Relaxed structures from a DFT study of these cases:
- an O vacancy with 2 N in place of 2 O beside it near the interface of amorphous Al2O3 on amorphous InGaZnO4
- an O vacancy near the interface of amorphous Al2O3 on amorphous InGaZnO4

They can include metastable forms and reference structures, such as a clean host or a free molecule. Learned potentials proposed many of the starting structures, and made any amorphous part.

A periodic cell (Al52Ga20In20N2O155Zn20, charge +3, net moment 1 μB), relaxed in r2SCAN:
269
Lattice="11 0 0 0 11 0 0 0 25.6374" pbc="T T T"
Ga 8.463 3.713 0.339
O 7.661 9.45 0.268
O 0.297 9.987 0.284
In 2.564 3.904 0.455
Zn 3.589 0.535 0.7
Zn 7.068 0.211 0.786
N 3.967 5.52 1.022
O 9.136 5.278 1.095
In 0.056 6.151 1.144
In 3.486 7.603 1.074
O 1.377 7.804 1.126
In 9.493 9.067 1.115
O 5.817 2.96 1.218
Ga 5.715 4.836 1.169
O 3.095 2.192 1.648
O 9.142 2.611 1.645
O 3.373 9.789 1.605
Zn 0.033 2.934 1.687
O 0.47 1.008 1.787
Zn 1.491 9.763 1.888
O 1.039 4.488 2.16
O 5.858 0.16 2.385
O 8.819 10.605 2.471
O 9.7 7.514 2.561
Ga 5.814 1.964 2.692
N 6.441 5.53 2.826
Zn 8.501 5.846 2.907
O 4.489 7.659 2.985
Ga 10.383 0.33 3.111
Ga 2.854 2.022 3.449
O 0.408 9.743 3.51
In 4.349 9.863 3.496
Zn 8.875 2.882 3.551
O 1.164 6.739 3.653
O 7.233 2.007 3.834
O 4.62 2.657 3.93
Ga 1.4 4.889 3.964
Ga 10.817 7.965 3.988
O 2.933 0.333 4.096
Zn 5.088 4.693 4.053
O 9.346 4.589 4.23
Zn 3.012 7.094 4.219
In 7.44 10.874 4.21
O 1.653 3.017 4.37
In 6.118 7.331 4.419
O 10.14 1.495 4.508
O 3.274 5.171 4.529
O 6.053 9.377 4.568
O 3.042 8.81 5.048
Zn 1.665 10.17 5.023
O 7.988 6.912 5.126
O 8.849 10.07 5.526
Ga 5.677 2.4 5.584
O 6.226 4.18 5.566
Zn 0.149 2.993 5.679
O 10.72 8.117 5.782
O 0.888 4.947 5.858
O 6.553 0.87 5.956
In 8.365 4.986 6.011
O 5.031 6.786 6.143
In 2.801 4.081 6.401
In 9.818 0.597 6.508
O 4.091 2.337 6.613
In 8.748 8.259 6.675
O 0.887 10.778 6.703
Zn 0.338 6.538 6.77
In 3.886 8.303 6.929
O 9.693 2.71 7.01
Zn 2.676 0.953 7.128
O 1.467 2.598 7.222
O 4.115 10.399 7.299
Zn 5.667 5.395 7.414
O 9.485 6.282 7.45
O 1.789 7.71 7.58
In 6.332 10.809 7.681
O 7.434 4.47 7.814
O 7.06 8.817 7.827
Ga 0.831 9.307 7.857
O 8.417 0.451 8.104
O 3.995 4.524 8.061
In 8.037 2.565 8.491
O 10.114 9.046 8.547
Ga 4.365 2.717 8.584
O 6.035 1.899 8.651
In 0.196 3.076 8.832
O 4.191 8.332 9.048
O 3.286 1.176 9.117
Zn 8.533 5.525 9.062
Ga 3.849 10.231 9.203
O 5.935 6.118 9.295
O 1.933 9.771 9.338
O 10.928 1.094 9.441
Zn 2.274 7.653 9.56
O 9.378 3.788 9.691
In 6.296 8.162 9.671
O 5.663 10.402 9.801
In 9.327 10.927 9.93
Zn 1.605 0.528 10.103
O 1.598 3.9 10.121
Ga 9.994 7.905 10.075
O 8.326 7.086 10.228
Ga 4.694 5.28 10.334
O 0.507 6.946 10.31
O 4.48 3.423 10.411
Zn 6.048 1.248 10.563
O 8.002 1.452 10.561
O 3.196 6.412 10.743
Ga 2.848 2.996 11.246
O 9.768 9.385 11.231
In 1.341 5.457 11.567
O 2.192 1.355 11.702
In 8.992 2.85 11.696
O 3.353 9.343 11.839
O 5.874 8.493 11.947
O 5.412 5.923 12.021
Zn 7.498 6.305 11.959
Ga 4.22 7.517 11.966
O 5.151 1.226 12.247
O 10.873 3.355 12.341
O 8.106 4.574 12.412
Zn 4.947 10.331 12.407
O 2.783 4.228 12.595
O 10.16 1.155 12.726
Ga 9.764 8.903 13.008
Ga 1.003 1.198 13.068
O 8.26 7.757 13.186
O 0.51 8.202 13.303
Ga 2.245 9.07 13.318
Zn 4.337 4.903 13.434
O 0.371 5.51 13.44
O 3.216 7.294 13.468
Ga 5.868 2.023 13.703
O 7.735 2.159 13.663
Ga 6.652 8.441 13.761
O 1.459 10.668 13.943
O 5.842 3.829 14.032
Al 7.709 4.045 14.049
Al 0.05 3.9 14.11
O 6.201 10.19 14.072
O 1.017 2.431 14.365
Al 0.562 6.873 14.497
O 9.478 9.985 14.451
In 9.287 1.131 14.764
O 9.387 3.687 14.827
O 7.439 5.545 15.04
O 3.053 9.172 15.107
O 5.713 7.584 15.21
Al 3.567 7.449 15.3
O 5.307 1.451 15.424
O 4.085 5.664 15.36
O 10.139 7.219 15.452
O 1.883 6.688 15.6
Al 1.895 10.375 15.701
Al 6.173 10.924 15.678
Al 5.791 5.658 15.82
O 3.05 3.376 15.909
O 0.619 4.255 15.936
Al 9.784 8.967 15.87
Al 8.611 6.495 16.011
Al 1.406 2.482 16.112
Al 2.383 5.016 16.081
O 7.842 0.318 16.175
O 2.241 0.95 16.331
O 8.174 8.266 16.306
O 0.359 9.622 16.385
O 10.521 1.884 16.512
Al 4.564 2.726 16.489
Al 9.821 3.607 16.653
O 5.715 4.077 16.823
O 5.493 9.738 16.793
Al 6.5 8.211 16.896
O 8.092 2.846 17.225
O 8.959 5.18 17.159
O 6.654 6.38 17.343
O 3.849 7.617 17.256
Al 7.289 4.363 17.598
Al 7.963 1.175 17.716
O 2.616 10.082 17.694
O 2.314 5.224 17.847
Al 4.107 9.269 17.781
O 4.247 1.869 18.037
O 1.526 2.576 18.048
Al 0.856 9.519 18.105
Al 2.549 1.005 18.182
Al 2.66 6.851 18.353
O 10.369 3.619 18.47
O 6.549 0.569 18.578
Al 10.861 1.828 18.613
O 1.246 7.852 18.575
O 6.74 8.489 18.674
O 0.773 0.189 18.768
O 9.305 0.897 18.795
Al 1.195 4.233 18.846
O 10.18 9.119 18.786
Al 7.219 6.785 19.122
O 7.458 4.769 19.315
Al 9.432 5.003 19.304
O 8.975 6.79 19.287
Al 5.329 1.613 19.407
Al 10.647 7.472 19.468
O 0.221 5.664 19.563
O 4.488 9.362 19.556
Al 6.351 9.972 19.695
Al 9.53 10.428 19.747
O 3.496 6.682 19.892
O 2.923 0.822 20.017
O 0.434 1.984 20.373
O 2.143 4.065 20.385
O 6.01 6.435 20.389
O 6.057 2.857 20.494
O 7.976 10.216 20.46
Al 1.144 0.274 20.588
Al 4.806 7.762 20.677
O 5.458 0.421 20.756
Al 6.205 4.69 20.854
O 2.037 9.652 20.9
Al 3.715 10.474 20.905
O 9.561 4.613 21.008
Al 2.998 5.457 21.076
O 10.907 7.581 21.224
O 10.476 10.545 21.196
O 6.102 8.868 21.331
Al 1.42 2.857 21.513
Al 0.019 5.683 21.625
Al 6.604 1.66 21.838
O 4.482 4.701 21.758
Al 1.588 8.141 21.83
O 1.76 6.266 22.038
Al 7.503 9.624 22.009
O 3.659 8.054 22.055
O 8.261 2.305 22.306
O 1.22 0.725 22.412
O 7.155 4.855 22.448
Al 8.82 4.126 22.482
O 2.857 2.538 22.594
O 0.487 3.902 22.557
O 3.904 10.865 22.742
O 6.941 0.083 22.914
Al 10.956 10.562 22.864
Al 4.263 3.461 22.999
O 5.66 2.381 23.167
O 9.889 5.752 23.151
O 8.449 8.762 23.212
Al 2.646 0.939 23.337
O 0.79 9.037 23.316
Al 4.213 7.861 23.689
Al 5.363 10.781 23.723
Al 9.324 7.236 23.813
Al 8.769 1.696 23.896
Al 6.583 5.642 23.938
O 10.136 0.569 24.149
O 5.061 6.403 24.063
O 9.357 3.473 24.244
Al 0.142 4.02 24.249
O 5.538 9.054 24.151
O 7.702 6.864 24.547
Al 7.165 8.533 24.545
O 4.186 3.47 24.771
O 2.87 8.189 24.765
O 2.186 0.558 24.957
Al 5.789 2.487 25.044
Al 1.055 8.512 25.027
O 5.21 0.712 25.221
O 7.572 1.796 25.209
O 6.779 4.41 25.233
O 1.075 5.195 25.163
O 10.336 7.695 25.188
O 0.639 2.656 25.355
Al 0.516 0.821 25.562

A periodic cell (Al52Ga20In20N2O155Zn20, charge +4), relaxed in r2SCAN:
269
Lattice="11 0 0 0 11 0 0 0 25.6374" pbc="T T T"
Ga 8.471 3.65 0.342
O 7.676 9.484 0.275
O 0.279 9.975 0.294
In 2.584 3.936 0.521
Zn 6.976 0.213 0.729
Zn 3.596 0.541 0.698
N 4.103 5.558 0.907
O 9.137 5.229 1.086
In 0.044 6.135 1.128
In 3.477 7.612 1.063
O 1.37 7.784 1.115
O 5.845 2.966 1.241
Ga 5.808 4.853 1.241
In 9.483 9.056 1.164
O 3.382 9.789 1.579
O 3.116 2.198 1.652
O 9.151 2.569 1.674
Zn 0.045 2.896 1.727
O 0.493 0.968 1.829
Zn 1.504 9.755 1.884
O 1.053 4.473 2.152
O 5.833 0.166 2.335
O 9.727 7.448 2.563
O 8.884 10.525 2.602
Ga 5.857 1.945 2.707
N 6.47 5.484 2.913
Zn 8.508 5.744 2.9
O 4.445 7.636 2.955
Ga 10.45 0.28 3.196
Ga 2.893 1.977 3.451
O 0.47 9.679 3.535
In 4.402 9.83 3.463
Zn 8.899 2.778 3.591
O 1.223 6.697 3.666
O 7.231 1.949 3.912
O 4.655 2.607 3.96
Ga 1.429 4.847 3.966
Ga 10.859 7.901 3.982
O 2.979 0.284 4.09
Zn 5.145 4.62 4.113
O 9.36 4.515 4.223
O 1.665 2.967 4.335
Zn 3.059 7.052 4.264
In 6.174 7.258 4.341
In 7.54 10.827 4.32
O 6.147 9.305 4.45
O 3.307 5.114 4.546
O 10.143 1.425 4.591
Zn 1.735 10.099 5.029
O 3.138 8.774 5.086
O 8.017 6.866 5.183
Ga 5.704 2.29 5.609
Zn 0.158 2.862 5.649
O 6.24 4.096 5.673
O 8.901 10.075 5.72
O 0.883 4.866 5.849
O 10.751 8.039 5.774
O 6.563 0.764 6.021
In 8.438 4.945 6.018
O 5.094 6.726 6.117
In 2.803 4.009 6.383
O 4.094 2.263 6.609
In 8.783 8.205 6.724
O 0.977 10.693 6.72
In 9.901 0.509 6.816
Zn 0.391 6.477 6.762
In 3.988 8.245 6.959
Zn 2.718 0.853 7.122
O 9.695 2.659 7.057
O 1.48 2.51 7.175
Zn 5.705 5.32 7.385
O 4.177 10.321 7.38
O 9.545 6.191 7.455
O 1.87 7.609 7.577
O 7.478 4.464 7.833
O 7.033 8.742 7.844
Ga 0.887 9.197 7.835
In 6.398 10.767 7.8
O 4.015 4.476 8.038
O 8.424 0.397 8.366
O 10.166 8.894 8.436
O 6.03 1.876 8.633
In 8.042 2.543 8.552
Ga 4.35 2.661 8.558
In 0.223 3.064 8.776
O 3.286 1.123 9.111
Zn 8.591 5.509 9.069
O 4.207 8.256 9.116
O 10.907 1.022 9.254
O 5.909 6.052 9.264
Ga 3.852 10.162 9.279
O 1.937 9.691 9.351
Zn 2.256 7.563 9.571
O 9.44 3.81 9.679
In 6.326 8.107 9.699
O 5.647 10.388 9.908
Zn 1.576 0.497 10
O 1.654 3.892 10.012
Ga 9.988 7.926 10.03
O 8.321 7.061 10.22
Ga 4.636 5.227 10.288
O 0.475 6.914 10.316
In 9.355 0.186 10.365
O 4.481 3.362 10.394
Zn 5.98 1.349 10.573
O 7.904 1.698 10.639
O 3.152 6.344 10.762
Ga 2.82 2.972 11.19
O 9.723 9.346 11.215
O 2.093 1.36 11.615
In 1.158 5.335 11.57
In 9.11 2.984 11.726
O 3.395 9.332 11.787
Ga 4.198 7.479 11.949
O 5.381 5.858 11.983
Zn 7.501 6.355 11.981
O 5.899 8.4 11.964
O 5.141 1.212 12.274
O 10.953 3.629 12.271
Zn 5.021 10.3 12.332
O 10.059 0.993 12.371
O 8.095 4.633 12.44
O 2.775 4.192 12.563
Ga 0.841 1.19 12.921
Ga 9.778 8.929 13.011
O 8.278 7.772 13.226
O 0.523 8.277 13.329
Ga 2.267 9.12 13.268
Zn 4.322 4.864 13.411
O 3.224 7.341 13.474
O 0.485 5.615 13.56
Ga 5.91 2.007 13.697
O 7.784 2.196 13.717
Ga 6.662 8.443 13.797
O 1.465 10.731 13.851
O 5.842 3.821 13.996
Al 0.015 3.991 14.072
Al 7.695 4.084 14.071
O 6.225 10.2 14.058
O 0.655 2.307 14.341
O 9.474 10.028 14.447
Al 0.601 6.99 14.563
In 9.327 1.145 14.746
O 9.369 3.82 14.832
O 7.39 5.589 15.049
O 3.031 9.223 15.083
O 5.673 7.611 15.223
O 4.062 5.675 15.319
Al 3.574 7.497 15.296
O 5.32 1.468 15.415
O 10.146 7.288 15.491
Al 1.853 10.431 15.613
O 1.905 6.758 15.68
Al 6.189 10.941 15.67
O 3.009 3.37 15.817
Al 5.75 5.707 15.838
O 0.631 4.25 15.9
Al 9.746 9.025 15.891
Al 8.611 6.53 15.976
Al 1.33 2.495 16.062
Al 2.37 5.033 16.051
O 7.856 0.342 16.175
O 2.188 0.984 16.291
O 8.128 8.291 16.276
O 0.345 9.686 16.348
Al 4.533 2.745 16.447
O 10.464 1.925 16.552
Al 9.777 3.656 16.649
O 5.674 4.108 16.805
O 5.489 9.773 16.787
Al 6.469 8.233 16.91
O 8.057 2.902 17.222
O 8.932 5.238 17.163
O 3.868 7.662 17.25
O 6.603 6.404 17.367
Al 7.246 4.419 17.596
Al 7.95 1.222 17.705
O 2.612 10.142 17.695
O 2.322 5.232 17.828
Al 4.096 9.322 17.772
O 4.223 1.902 18.006
O 1.504 2.603 18.028
Al 0.855 9.566 18.063
Al 2.528 1.041 18.151
Al 2.647 6.88 18.305
O 10.354 3.666 18.456
O 1.237 7.892 18.525
O 6.535 0.612 18.571
Al 10.829 1.86 18.583
O 6.732 8.525 18.679
O 10.16 9.154 18.731
O 0.748 0.223 18.753
O 9.277 0.938 18.803
Al 1.184 4.259 18.826
Al 7.201 6.822 19.133
O 7.439 4.813 19.318
Al 9.41 5.04 19.294
O 8.96 6.831 19.308
Al 5.312 1.662 19.384
Al 10.644 7.507 19.412
O 0.207 5.706 19.534
O 4.478 9.41 19.547
Al 6.341 10.016 19.687
Al 9.517 10.453 19.724
O 3.461 6.726 19.869
O 2.901 0.878 20.002
O 0.417 2.014 20.358
O 2.111 4.093 20.381
O 5.984 6.478 20.395
O 6.03 2.903 20.487
O 7.969 10.232 20.457
Al 1.139 0.301 20.565
O 5.44 0.474 20.745
Al 4.78 7.805 20.662
Al 6.184 4.732 20.855
O 2.049 9.697 20.896
Al 3.715 10.54 20.884
O 9.566 4.615 20.99
Al 2.975 5.492 21.048
O 10.95 7.626 21.168
O 10.479 10.556 21.171
O 6.064 8.918 21.336
Al 1.408 2.878 21.516
Al 10.996 5.696 21.621
O 4.451 4.74 21.746
Al 6.577 1.708 21.834
Al 1.616 8.186 21.825
O 1.727 6.293 22.025
Al 7.48 9.651 22.007
O 3.632 8.057 22.054
O 8.241 2.338 22.299
O 1.205 0.767 22.394
O 7.142 4.888 22.449
Al 8.814 4.162 22.477
O 2.84 2.576 22.621
O 0.472 3.922 22.567
O 3.889 10.899 22.728
Al 10.952 10.585 22.849
O 6.919 0.117 22.908
Al 4.242 3.518 23.003
O 9.835 5.811 23.095
O 5.644 2.447 23.174
O 8.418 8.779 23.212
Al 2.628 0.962 23.339
O 0.777 9.055 23.304
Al 4.194 7.873 23.686
Al 5.343 10.798 23.708
Al 9.284 7.255 23.83
Al 8.768 1.708 23.873
Al 6.576 5.649 23.956
O 5.029 6.39 24.034
O 10.126 0.573 24.135
O 9.373 3.484 24.233
O 5.517 9.07 24.163
Al 0.17 3.955 24.273
O 7.665 6.892 24.577
Al 7.153 8.569 24.559
O 4.178 3.526 24.791
O 2.846 8.188 24.75
O 2.177 0.547 24.955
Al 1.032 8.512 25.021
Al 5.802 2.54 25.05
O 5.208 0.752 25.196
O 7.581 1.826 25.202
O 6.788 4.409 25.239
O 1.087 5.166 25.163
O 10.317 7.692 25.193
O 0.627 2.62 25.391
Al 0.511 0.797 25.587

A periodic cell (Al52Ga20In20N2O155Zn20), relaxed in r2SCAN:
269
Lattice="11 0 0 0 11 0 0 0 25.6374" pbc="T T T"
Ga 8.365 3.67 0.246
O 0.139 9.939 0.187
O 7.321 9.089 0.413
In 2.62 4.042 0.489
Zn 3.437 0.592 0.685
Zn 6.448 10.736 0.791
O 9.026 5.258 0.974
In 10.945 6.101 1.119
O 1.246 7.788 1.115
In 9.319 8.96 1.097
O 5.789 3.104 1.234
N 3.865 5.524 1.188
In 3.332 7.505 1.17
Ga 5.628 5.054 1.293
O 2.997 2.234 1.645
O 9.123 2.626 1.6
Zn 0.042 2.867 1.64
O 3.268 9.865 1.61
O 0.375 0.91 1.72
Zn 1.382 9.804 1.801
O 0.921 4.483 2.168
O 5.692 0.2 2.469
O 8.737 10.477 2.471
Ga 5.836 2.029 2.648
O 9.657 7.422 2.558
Zn 8.437 5.659 2.846
N 6.486 5.613 2.883
O 4.339 7.802 3.021
Ga 10.292 0.266 3.063
Ga 2.848 2.033 3.459
Zn 8.873 2.864 3.501
O 0.353 9.706 3.48
In 4.22 9.879 3.556
O 1.189 6.745 3.678
O 7.237 1.967 3.805
O 4.621 2.637 3.924
Ga 1.415 4.898 3.938
Zn 5.122 4.704 4.018
Ga 10.791 7.915 3.956
O 2.851 0.371 4.2
In 6.131 7.308 4.241
In 7.382 10.846 4.218
O 9.406 4.517 4.281
Zn 3.034 7.081 4.309
O 1.624 3.03 4.351
O 10.11 1.438 4.464
O 3.28 5.145 4.56
O 6.001 9.358 4.552
Zn 1.544 10.136 5.024
O 2.951 8.822 5.142
O 7.933 6.935 5.223
Ga 5.67 2.393 5.569
Zn 0.095 3.045 5.623
O 6.208 4.161 5.603
O 8.798 10.066 5.553
O 10.707 8.124 5.757
O 0.897 4.957 5.872
O 6.564 0.877 5.969
In 8.33 5.009 5.984
O 5.033 6.817 6.082
In 2.798 4.073 6.393
In 9.802 0.592 6.482
O 4.099 2.325 6.618
In 8.732 8.248 6.678
O 0.85 10.764 6.745
Zn 0.348 6.558 6.754
In 3.926 8.315 6.936
O 9.713 2.675 6.999
Zn 2.689 0.936 7.089
O 1.467 2.561 7.167
Zn 5.669 5.411 7.349
O 4.151 10.414 7.328
O 9.511 6.303 7.464
O 1.773 7.711 7.634
In 6.361 10.829 7.71
O 7.46 4.485 7.822
O 7.09 8.852 7.888
Ga 0.832 9.31 7.912
O 4.015 4.524 8.049
O 8.448 0.458 8.14
In 8.076 2.583 8.49
O 6.068 1.901 8.641
Ga 4.389 2.718 8.559
O 10.128 9.063 8.64
In 0.249 3.068 8.796
Zn 8.587 5.532 9.047
O 3.299 1.191 9.124
O 4.203 8.346 9.061
Ga 3.863 10.242 9.226
O 5.928 6.135 9.255
O 1.95 9.786 9.374
O 10.932 1.145 9.568
O 9.438 3.797 9.649
Zn 2.276 7.625 9.586
In 6.305 8.153 9.687
O 5.663 10.426 9.864
O 1.712 3.914 9.997
In 9.346 10.927 9.98
Zn 1.63 0.54 10.131
Ga 9.998 7.913 10.156
Ga 4.694 5.285 10.292
O 8.338 7.066 10.258
O 4.554 3.416 10.389
O 0.512 6.959 10.413
Zn 6.09 1.317 10.556
O 8.046 1.497 10.594
O 3.211 6.405 10.757
Ga 2.888 3.012 11.18
O 9.757 9.384 11.323
In 1.253 5.355 11.589
O 2.183 1.417 11.717
In 9.185 2.842 11.684
O 3.405 9.349 11.817
O 5.448 5.919 11.995
Zn 7.535 6.262 11.963
Ga 4.24 7.499 11.966
O 5.917 8.473 11.96
O 5.224 1.23 12.249
O 10.953 3.708 12.175
Zn 5.041 10.326 12.326
O 8.137 4.522 12.408
O 2.845 4.234 12.531
O 10.132 1.112 12.791
Ga 0.955 1.301 13.061
Ga 9.806 8.931 13.122
O 8.321 7.728 13.233
Ga 2.301 9.115 13.298
Zn 4.37 4.893 13.404
O 0.561 8.267 13.423
O 3.268 7.345 13.497
Ga 5.941 2.038 13.691
O 0.633 5.589 13.681
O 7.795 2.19 13.814
Ga 6.71 8.431 13.764
Al 0.008 3.991 13.92
O 1.536 10.759 13.883
O 5.878 3.844 14.025
Al 7.765 4.056 14.067
O 6.273 10.184 14.051
O 0.989 2.595 14.346
O 9.501 9.91 14.632
Al 0.67 6.983 14.662
In 9.313 1.036 14.788
O 9.48 3.869 14.849
O 7.475 5.571 15.049
O 3.135 9.24 15.085
O 5.744 7.603 15.216
O 4.138 5.696 15.334
Al 3.665 7.512 15.308
O 5.318 1.439 15.37
O 10.235 7.228 15.639
Al 1.959 10.445 15.607
Al 6.191 10.92 15.651
O 3.071 3.403 15.831
Al 5.833 5.672 15.819
O 1.999 6.782 15.759
Al 8.672 6.474 16.038
Al 1.401 2.531 16.096
Al 2.493 5.061 16.1
Al 9.846 8.962 16.125
O 7.826 0.295 16.222
O 2.242 0.997 16.289
O 0.512 9.652 16.343
O 10.532 1.871 16.441
Al 4.598 2.756 16.391
O 0.708 4.266 16.365
O 8.188 8.213 16.364
Al 9.841 3.577 16.674
O 5.743 4.088 16.773
O 5.549 9.752 16.794
Al 6.508 8.196 16.918
O 8.07 2.812 17.227
O 8.924 5.14 17.213
O 3.984 7.675 17.295
O 6.624 6.37 17.381
Al 7.272 4.323 17.626
O 2.756 10.175 17.709
Al 7.9 1.158 17.755
Al 4.212 9.316 17.846
O 4.288 1.93 17.906
O 2.61 5.22 17.871
Al 1.02 9.567 18.045
Al 2.642 1.044 18.122
O 1.54 2.527 18.089
Al 2.769 6.882 18.343
O 10.169 9.062 18.444
O 10.294 3.48 18.518
Al 1.147 4.313 18.484
O 6.48 0.562 18.642
O 1.393 7.945 18.565
O 9.326 0.8 18.728
Al 10.89 1.778 18.669
O 6.727 8.49 18.707
O 0.85 0.154 18.841
O 0.116 5.737 18.85
Al 7.201 6.78 19.143
Al 9.462 5.032 19.197
Al 10.698 7.418 19.237
O 7.444 4.738 19.347
O 8.939 6.828 19.325
Al 5.096 1.527 19.444
O 4.559 9.355 19.648
Al 9.5 10.271 19.584
Al 6.385 9.977 19.751
O 3.342 0.892 19.873
O 3.483 6.751 19.963
O 1.9 4.246 20.287
O 5.912 2.845 20.447
O 5.965 6.408 20.389
O 8.004 10.169 20.439
O 0.44 1.87 20.458
Al 0.966 0.146 20.711
Al 6.155 4.653 20.805
Al 4.854 7.784 20.753
O 5.587 0.359 20.87
O 9.749 4.701 20.926
O 2.103 9.716 20.875
Al 3.758 10.502 20.933
O 0.109 7.454 20.964
O 10.439 10.295 21.038
Al 2.951 5.467 21.053
Al 1.309 3.005 21.41
O 6.219 8.798 21.477
Al 6.629 1.685 21.709
O 4.391 4.634 21.775
Al 0.079 5.739 21.766
Al 1.647 8.13 21.773
O 8.224 2.416 22.145
O 1.824 6.274 22.138
O 3.663 8.131 22.083
Al 7.619 9.666 22.075
Al 8.852 4.232 22.389
O 7.112 4.869 22.378
O 0.97 0.401 22.515
O 2.671 2.409 22.451
O 0.492 3.984 22.59
O 3.829 10.926 22.736
Al 10.57 10.23 22.846
Al 4.136 3.263 22.895
O 7.137 0.193 22.957
O 9.832 5.925 23.042
O 9.027 9.082 22.976
O 5.509 2.115 23.069
Al 2.416 0.826 23.293
O 0.685 8.799 23.252
Al 5.39 0.161 23.616
Al 9.379 7.46 23.687
Al 4.117 8.205 23.744
Al 8.603 1.676 23.753
Al 6.592 5.734 23.852
O 9.936 0.536 24.093
O 9.323 3.547 24.1
O 7.708 7.095 24.117
O 5.419 9.411 24.152
Al 0.101 3.921 24.281
O 5.296 6.932 24.271
O 4.113 3.409 24.641
Al 6.545 8.215 24.764
O 2.779 8.265 24.819
O 2.074 0.522 24.948
Al 0.96 8.464 25.025
O 7.484 2.081 25.063
Al 5.734 2.634 25.11
O 6.644 4.588 25.184
O 0.991 5.14 25.16
O 10.22 7.666 25.219
O 5.199 0.814 25.297
O 0.51 2.558 25.313
Al 0.341 0.753 25.459
